Relaxed crystal structures

AgCl (Pm-3m), relaxed in r2SCAN:
{"group": "Pm-3m", "cell": {"a": 3.395}, "sites": [["Ag", "1a", 0, 0, 0], ["Cl", "1b", 0.5, 0.5, 0.5]]}

Cs3AgCl2 (P4/mmm), relaxed in r2SCAN:
{"group": "P4/mmm", "cell": {"a": 4.19, "c": 12.965}, "sites": [["Ag", "1a", 0, 0, 0], ["Cs", "2h", 0.5, 0.5, 0.1846], ["Cl", "2g", 0, 0, 0.3412], ["Cs", "1d", 0.5, 0.5, 0.5]]}

Cs5AgCl4 (P4/mmm), relaxed in r2SCAN:
{"group": "P4/mmm", "cell": {"a": 4.167, "c": 21.257}, "sites": [["Ag", "1a", 0, 0, 0], ["Cs", "2h", 0.5, 0.5, 0.1129], ["Cl", "2g", 0, 0, 0.2087], ["Cs", "2h", 0.5, 0.5, 0.3058], ["Cl", "2g", 0, 0, 0.4029], ["Cs", "1d", 0.5, 0.5, 0.5]]}

Cs5AgCl4 (R-3m), relaxed in r2SCAN:
{"group": "R-3m", "cell": {"a": 5.009, "c": 62.158}, "sites": [["Ag", "3a", 0, 0, 0], ["Cs", "6c", 0, 0, 0.295], ["Cl", "6c", 0, 0, 0.4038], ["Cs", "6c", 0, 0, 0.1025], ["Cl", "6c", 0, 0, 0.1987], ["Cs", "3b", 0, 0, 0.5]]}

CsAgCl2 (R-3m), relaxed in r2SCAN:
{"group": "R-3m", "cell": {"a": 4.336, "c": 21.812}, "sites": [["Cs", "3a", 0, 0, 0], ["Ag", "3b", 0, 0, 0.5], ["Cl", "6c", 0, 0, 0.2287]]}
